Relaxed structures: P63/mmc AuSn(0001) on P63/m Si3N4(10-10)

4 cells of AuSn(0001) on 3 of Si3N4(10-10), with [1-100] along [1-210]; the film is strained by +1.2% and +0.5% in the plane and −0.3% along its normal. The learned potential PET-MAD placed the film on the substrate, for up to three pairs of terminations. DFT then relaxed up to 6 Å on each side of the interface, with the rest of the substrate held and the rest of the film rigid, and the same atoms of each slab alone.

The interface (20 Au, 72 N, 54 Si and 20 Sn atoms), relaxed in r2SCAN+rVV10:
166
Lattice="0 7.5971 0 -8.7082 0 0 0 0 46.08" pbc="T T F"
N -6.529 3.792 6.921
N -3.626 3.792 6.921
N -0.723 3.792 6.921
N -6.533 6.566 7.039
N -3.63 6.566 7.039
N -0.727 6.566 7.039
Si -7.984 7.366 7.1
Si -5.082 7.366 7.1
Si -2.179 7.366 7.1
N -7.983 1.39 7.222
N -5.08 1.39 7.222
N -2.178 1.39 7.222
Si -6.531 2.332 7.627
Si -3.629 2.332 7.627
Si -0.726 2.332 7.627
Si -6.53 5.009 7.995
Si -3.628 5.009 7.995
Si -0.725 5.009 7.995
N -7.982 5.274 8.95
N -5.079 5.274 8.95
N -2.177 5.274 8.95
N -6.531 2.349 9.384
N -3.628 2.349 9.384
N -0.725 2.349 9.384
Si -7.982 2.409 10.326
Si -5.079 2.409 10.326
Si -2.177 2.409 10.326
Si -7.984 5.399 10.686
Si -5.081 5.399 10.686
Si -2.179 5.399 10.686
N -6.533 6.233 11.129
N -3.63 6.233 11.129
N -0.728 6.233 11.129
N -7.983 1.015 11.345
N -5.08 1.015 11.345
N -2.177 1.015 11.345
N -7.983 3.803 11.35
N -5.08 3.803 11.35
N -2.177 3.803 11.35
Si -6.531 0.215 11.837
Si -3.628 0.215 11.837
Si -0.726 0.215 11.837
Si -7.982 3.583 13.073
Si -5.08 3.583 13.073
Si -2.177 3.583 13.073
N -6.531 0 13.552
N -3.628 0 13.552
N -0.726 0 13.552
N -6.531 2.776 13.572
N -3.628 2.776 13.572
N -0.726 2.776 13.572
N -7.982 5.169 13.773
N -5.08 5.169 13.773
N -2.177 5.169 13.773
Si -6.531 6.005 14.223
Si -3.628 6.005 14.223
Si -0.726 6.005 14.223
Si -6.531 1.377 14.595
Si -3.628 1.377 14.595
Si -0.726 1.377 14.595
N -7.982 1.406 15.544
N -5.08 1.406 15.544
N -2.177 1.406 15.544
N -6.531 6.191 15.946
N -3.628 6.191 15.946
N -0.726 6.191 15.946
Si -7.982 6.22 16.894
Si -5.08 6.22 16.894
Si -2.177 6.22 16.894
Si -7.982 1.592 17.267
Si -5.08 1.592 17.267
Si -2.177 1.592 17.267
N -6.531 2.428 17.716
N -3.628 2.428 17.716
N -0.726 2.428 17.716
N -7.982 0 17.938
N -5.08 0 17.938
N -2.177 0 17.938
N -7.982 4.821 17.917
N -5.08 4.821 17.917
N -2.177 4.821 17.917
Si -6.531 4.014 18.417
Si -3.628 4.014 18.417
Si -0.726 4.014 18.417
Si -7.982 7.382 19.652
Si -5.08 7.382 19.652
Si -2.177 7.382 19.652
N -6.522 3.802 20.129
N -3.628 3.803 20.125
N -0.734 3.801 20.129
N -6.53 6.576 20.158
N -3.628 6.574 20.156
N -0.727 6.576 20.158
N -7.982 1.373 20.344
N -5.084 1.374 20.334
N -2.172 1.374 20.334
Si -6.531 2.208 20.797
Si -3.628 2.205 20.783
Si -0.725 2.208 20.797
Si -6.519 5.175 21.182
Si -3.628 5.171 21.184
Si -0.737 5.175 21.182
N -7.982 5.173 22.108
N -5.067 5.208 22.148
N -2.189 5.208 22.148
N -6.536 2.397 22.519
N -3.627 2.382 22.488
N -0.719 2.397 22.519
Si -5.072 2.415 23.45
Si -2.183 2.415 23.45
Si -7.981 2.403 23.483
Si -7.982 5.268 23.829
Si -5.069 5.264 23.899
Si -2.186 5.265 23.899
N -5.071 0.91 24.327
N -2.183 0.911 24.327
N -6.539 6.102 24.271
N -0.716 6.103 24.271
N -7.981 0.919 24.399
N -3.628 6.121 24.482
N -7.981 3.725 24.554
N -5.025 3.699 24.56
N -2.23 3.7 24.559
Si -6.515 0.118 24.829
Si -0.739 0.118 24.83
Si -3.627 0.201 24.955
Sn -3.626 3.537 26.235
Sn -7.978 3.737 26.651
Sn -6.115 7.358 27.327
Sn -1.137 7.357 27.329
Au -3.627 0.861 27.392
Au -5.737 4.737 27.911
Au -1.508 4.736 27.912
Au -7.98 1.514 28.18
Sn -5.67 2.401 29.442
Sn -3.621 6.192 29.389
Sn -1.573 2.405 29.45
Sn -7.973 6.253 29.665
Au -3.622 1.112 30.704
Au -5.734 4.953 30.79
Au -1.504 4.958 30.791
Au -7.972 1.22 30.888
Sn -7.973 3.686 32.216
Sn -3.619 3.686 32.216
Sn -5.796 7.485 32.216
Sn -1.442 7.485 32.216
Au -7.973 1.161 33.608
Au -3.619 1.161 33.608
Au -5.796 4.959 33.608
Au -1.442 4.959 33.608
Sn -5.793 2.432 35.045
Sn -1.439 2.432 35.045
Sn -7.971 6.23 35.045
Sn -3.616 6.23 35.045
Au -7.97 1.155 36.389
Au -3.615 1.155 36.389
Au -5.793 4.953 36.389
Au -1.438 4.953 36.389
Sn -7.978 3.695 38.029
Sn -3.624 3.695 38.029
Sn -5.801 7.493 38.029
Sn -1.447 7.493 38.029
Au -7.979 1.176 39.176
Au -3.625 1.176 39.176
Au -5.802 4.975 39.176
Au -1.448 4.975 39.176

The strained slab of P63/mmc AuSn(0001) alone (20 Au and 20 Sn atoms), relaxed in r2SCAN+rVV10:
40
Lattice="0 7.5971 0 -8.7082 0 0 0 0 25.6" pbc="T T F"
Sn -7.968 3.517 6.542
Sn -3.614 3.517 6.542
Sn -5.791 7.316 6.542
Sn -1.437 7.316 6.542
Au -7.968 0.986 7.791
Au -3.614 0.986 7.791
Au -5.791 4.785 7.791
Au -1.437 4.785 7.791
Sn -5.791 2.303 9.184
Sn -1.437 2.303 9.184
Sn -7.968 6.102 9.184
Sn -3.614 6.102 9.184
Au -7.968 1.056 10.633
Au -3.614 1.056 10.633
Au -5.791 4.855 10.633
Au -1.437 4.855 10.633
Sn -7.968 3.566 12.024
Sn -3.614 3.566 12.024
Sn -5.791 7.365 12.024
Sn -1.437 7.365 12.024
Au -7.968 1.04 13.416
Au -3.614 1.04 13.416
Au -5.791 4.839 13.416
Au -1.437 4.839 13.416
Sn -5.788 2.312 14.853
Sn -1.434 2.312 14.853
Sn -7.965 6.11 14.853
Sn -3.611 6.11 14.853
Au -7.964 1.034 16.197
Au -3.61 1.034 16.197
Au -5.787 4.833 16.197
Au -1.433 4.833 16.197
Sn -7.972 3.574 17.837
Sn -3.618 3.574 17.837
Sn -5.795 7.373 17.837
Sn -1.441 7.373 17.837
Au -7.974 1.056 18.983
Au -3.62 1.056 18.983
Au -5.797 4.854 18.983
Au -1.443 4.854 18.983

The interface (20 Au, 72 N, 54 Si and 20 Sn atoms), relaxed in r2SCAN+rVV10:
166
Lattice="0 7.5971 0 -8.7082 0 0 0 0 46.08" pbc="T T F"
N -6.529 3.792 6.925
N -3.626 3.792 6.925
N -0.723 3.792 6.925
N -6.533 6.566 7.043
N -3.63 6.566 7.043
N -0.727 6.566 7.043
Si -7.984 7.366 7.104
Si -5.082 7.366 7.104
Si -2.179 7.366 7.104
N -7.983 1.39 7.226
N -5.08 1.39 7.226
N -2.178 1.39 7.226
Si -6.531 2.332 7.631
Si -3.629 2.332 7.631
Si -0.726 2.332 7.631
Si -6.53 5.009 7.999
Si -3.628 5.009 7.999
Si -0.725 5.009 7.999
N -7.982 5.274 8.954
N -5.079 5.274 8.954
N -2.177 5.274 8.954
N -6.531 2.349 9.388
N -3.628 2.349 9.388
N -0.725 2.349 9.388
Si -7.982 2.409 10.33
Si -5.079 2.409 10.33
Si -2.177 2.409 10.33
Si -7.984 5.399 10.69
Si -5.081 5.399 10.69
Si -2.179 5.399 10.69
N -6.533 6.233 11.133
N -3.63 6.233 11.133
N -0.728 6.233 11.133
N -7.983 1.015 11.349
N -5.08 1.015 11.349
N -2.177 1.015 11.349
N -7.983 3.803 11.354
N -5.08 3.803 11.354
N -2.177 3.803 11.354
Si -6.531 0.215 11.841
Si -3.628 0.215 11.841
Si -0.726 0.215 11.841
Si -7.982 3.583 13.077
Si -5.08 3.583 13.077
Si -2.177 3.583 13.077
N -6.531 0 13.556
N -3.628 0 13.556
N -0.726 0 13.556
N -6.531 2.776 13.576
N -3.628 2.776 13.576
N -0.726 2.776 13.576
N -7.982 5.169 13.777
N -5.08 5.169 13.777
N -2.177 5.169 13.777
Si -6.531 6.005 14.227
Si -3.628 6.005 14.227
Si -0.726 6.005 14.227
Si -6.531 1.377 14.599
Si -3.628 1.377 14.599
Si -0.726 1.377 14.599
N -7.982 1.406 15.548
N -5.08 1.406 15.548
N -2.177 1.406 15.548
N -6.531 6.191 15.95
N -3.628 6.191 15.95
N -0.726 6.191 15.95
Si -7.982 6.22 16.898
Si -5.08 6.22 16.898
Si -2.177 6.22 16.898
Si -7.982 1.592 17.271
Si -5.08 1.592 17.271
Si -2.177 1.592 17.271
N -6.531 2.428 17.72
N -3.628 2.428 17.72
N -0.726 2.428 17.72
N -7.982 0 17.942
N -5.08 0 17.942
N -2.177 0 17.942
N -7.982 4.821 17.921
N -5.08 4.821 17.921
N -2.177 4.821 17.921
Si -6.531 4.014 18.421
Si -3.628 4.014 18.421
Si -0.726 4.014 18.421
Si -7.982 7.382 19.656
Si -5.08 7.382 19.656
Si -2.177 7.382 19.656
N -6.532 3.816 20.124
N -3.627 3.805 20.142
N -0.724 3.817 20.128
N -6.532 6.579 20.171
N -3.627 6.577 20.164
N -0.725 6.578 20.169
N -7.987 1.385 20.32
N -5.069 1.381 20.313
N -2.176 1.379 20.326
Si -6.522 2.212 20.755
Si -3.623 2.205 20.798
Si -0.732 2.22 20.775
Si -6.532 5.174 21.204
Si -3.627 5.181 21.201
Si -0.725 5.177 21.205
N -7.983 5.196 22.166
N -5.077 5.208 22.153
N -2.177 5.202 22.158
N -6.501 2.403 22.45
N -3.617 2.34 22.526
N -0.753 2.447 22.483
Si -7.971 2.399 23.362
Si -5.088 2.362 23.442
Si -2.165 2.379 23.492
Si -7.979 5.205 23.927
Si -5.075 5.239 23.903
Si -2.178 5.25 23.909
N -7.986 0.805 23.989
N -5.132 0.856 24.343
N -2.142 0.868 24.379
N -6.528 6.046 24.424
N -3.629 6.082 24.359
N -0.723 6.055 24.404
N -7.94 3.621 24.546
N -5.081 3.659 24.533
N -2.163 3.685 24.577
Si -6.626 0.113 24.783
Si -0.642 0.119 24.798
Si -3.639 0.113 24.875
Au -6.459 3.348 26.105
Au -2.042 3.693 26.658
Au -8.042 0.299 26.853
Au -3.755 0.42 27.156
Sn -4.402 3.134 27.935
Sn -8.216 3.206 28.118
Sn -1.538 7.123 28.343
Sn -5.987 7.101 28.418
Au -1.694 4.537 29.296
Au -6.12 4.627 29.552
Au -8.183 0.915 29.663
Au -3.878 0.986 29.749
Sn -3.787 5.849 30.865
Sn -6.061 2.184 30.989
Sn -1.654 2.165 30.958
Sn -8.247 5.878 30.958
Au -8.176 0.798 32.412
Au -3.822 0.798 32.412
Au -5.999 4.597 32.412
Au -1.645 4.597 32.412
Sn -8.176 3.324 33.804
Sn -3.822 3.324 33.804
Sn -5.999 7.122 33.804
Sn -1.645 7.122 33.804
Au -8.18 0.801 35.202
Au -3.825 0.801 35.202
Au -6.003 4.6 35.202
Au -1.649 4.6 35.202
Sn -6.003 2.074 36.622
Sn -1.649 2.074 36.622
Sn -8.18 5.872 36.622
Sn -3.826 5.872 36.622
Au -8.183 0.797 38.063
Au -3.828 0.797 38.063
Au -6.005 4.595 38.063
Au -1.651 4.595 38.063
Sn -8.183 3.321 39.206
Sn -3.829 3.321 39.206
Sn -6.006 7.12 39.206
Sn -1.652 7.12 39.206

The strained slab of P63/mmc AuSn(0001) alone (20 Au and 20 Sn atoms), relaxed in r2SCAN+rVV10:
40
Lattice="0 7.5971 0 -8.7082 0 0 0 0 25.92" pbc="T T F"
Au -6.024 7.048 6.585
Sn -1.656 2.256 7.734
Sn -6.014 1.793 7.867
Sn -8.109 6.011 7.919
Sn -3.933 6.008 7.91
Au -8.078 3.382 8.594
Au -3.944 3.379 8.589
Au -1.67 7.271 8.683
Au -7.981 0.757 9.681
Au -4.062 0.756 9.683
Au -1.659 4.59 9.744
Au -6.01 4.978 9.674
Sn -6.015 2.141 11.159
Sn -1.657 2.075 11.17
Sn -8.182 5.926 11.195
Sn -3.836 5.926 11.194
Au -8.185 0.814 12.537
Au -3.831 0.814 12.537
Au -6.008 4.613 12.537
Au -1.654 4.613 12.537
Sn -8.185 3.34 13.929
Sn -3.831 3.34 13.929
Sn -6.008 7.138 13.929
Sn -1.654 7.138 13.929
Au -8.189 0.817 15.328
Au -3.835 0.817 15.328
Au -6.012 4.615 15.328
Au -1.658 4.615 15.328
Sn -6.012 2.089 16.747
Sn -1.658 2.089 16.747
Sn -8.189 5.888 16.747
Sn -3.835 5.888 16.747
Au -8.192 0.812 18.189
Au -3.838 0.812 18.189
Au -6.015 4.611 18.189
Au -1.661 4.611 18.189
Sn -8.192 3.337 19.331
Sn -3.838 3.337 19.331
Sn -6.015 7.135 19.331
Sn -1.661 7.135 19.331
